Relaxed point defects in MnMoO4 (C2/m)

Each is one defect in a periodic cell, named by the atoms that it adds and removes. Nearby atoms may have rearranged, and its site needn't be the most stable one. Unless it was free, the lattice is the bulk crystal's, which may come from another functional.

One O vacancy (Mn16Mo16O63), relaxed in r2SCAN:
95
Lattice="0 -9.4749 0 10.4757 0 -0.0347 -14.5291 0 13.7267" pbc="T T T"
Mn 5.179 -7.763 -0.014
Mn 10.409 -3.002 -0.033
Mn 5.217 -1.697 -0.016
O 6.627 -9.384 0.224
O 1.412 -7.94 0.245
O 6.472 -3.279 0.193
O 1.247 -1.371 0.154
O 1.494 -4.786 0.266
Mo 2.186 -9.456 0.632
Mo 7.523 -4.589 0.66
O 5.082 -7.98 2.081
O -0.185 -6.138 2.107
O -0.146 -3.26 2.118
O 5.063 -1.408 2.091
O 7.524 -5.081 2.353
O 2.425 -0.047 2.377
Mn 6.671 -9.466 2.469
Mn 1.434 -4.722 2.482
O 3.05 -3.381 2.604
O -2.252 -8.101 2.693
O 2.943 -6.142 2.729
O -2.222 -1.367 2.67
Mo -1.015 -7.089 3.401
Mo 4.217 -7.111 3.423
Mo -1.003 -2.356 3.434
Mo 4.241 -2.369 3.389
O 0.251 -8.076 4.089
O 5.49 -3.348 4.119
O 5.415 -6.115 4.202
O 0.199 -1.363 4.227
Mn -3.454 -4.776 4.362
Mn 1.784 -0.003 4.351
O 0.789 -4.603 4.456
O -4.463 -0.069 4.466
O 3.422 -8.086 4.721
O -1.892 -3.297 4.7
O 3.355 -1.505 4.712
O -1.798 -6.185 4.76
Mo -4.241 -9.451 6.213
Mo 0.997 -4.781 6.197
O 1.727 -6.337 6.512
O -3.508 -7.912 6.585
O -3.44 -4.761 6.599
O 1.797 -0.016 6.575
O -3.251 -1.328 6.71
Mn -2.01 -6.507 6.845
O 1.985 -3.455 6.755
Mn -2.035 -3.016 6.841
Mn 3.203 -1.767 6.824
O -0.797 -8.202 6.946
Mn -7.26 -7.738 6.86
O -6.033 -6.067 7.033
O -0.61 -4.741 7.097
O -5.778 -3.172 7.097
O -5.848 -0.025 7.113
O -0.541 -1.611 7.152
Mo -5.045 -4.704 7.501
Mo 0.194 -0.061 7.479
O -2.17 -6.225 8.945
O -7.42 -8.018 8.962
O -2.23 -3.331 8.967
O -7.48 -1.451 8.97
O 0.421 -9.376 9.222
O -4.829 -4.768 9.25
Mn -0.607 -4.752 9.337
Mn -5.844 -0.006 9.331
O -4.238 -8.132 9.512
O -9.491 -6.125 9.494
O -9.545 -3.367 9.637
O -4.326 -1.416 9.56
Mo -8.287 -7.118 10.275
Mo -3.026 -7.123 10.267
Mo -8.276 -2.369 10.307
Mo -3.049 -2.378 10.267
O -1.808 -8.106 11.045
O -7.08 -6.11 11.032
O -7.015 -3.339 11.031
O -1.793 -1.374 10.953
Mn -5.481 -4.757 11.22
Mn -10.716 -0.001 11.214
O -6.52 -9.353 11.286
O -11.68 -4.921 11.362
O -9.155 -7.98 11.624
O -3.893 -6.209 11.56
O -3.819 -3.313 11.602
O -9.075 -1.392 11.602
Mo -6.298 -9.434 13.033
Mo -11.435 -4.72 13.095
O -5.431 -4.755 13.393
O -10.761 -3.137 13.362
O -5.502 -1.462 13.412
O -10.729 -9.465 13.46
O -5.375 -8.038 13.525
O -10.331 -5.986 13.643
Mn -4.054 -6.439 13.683
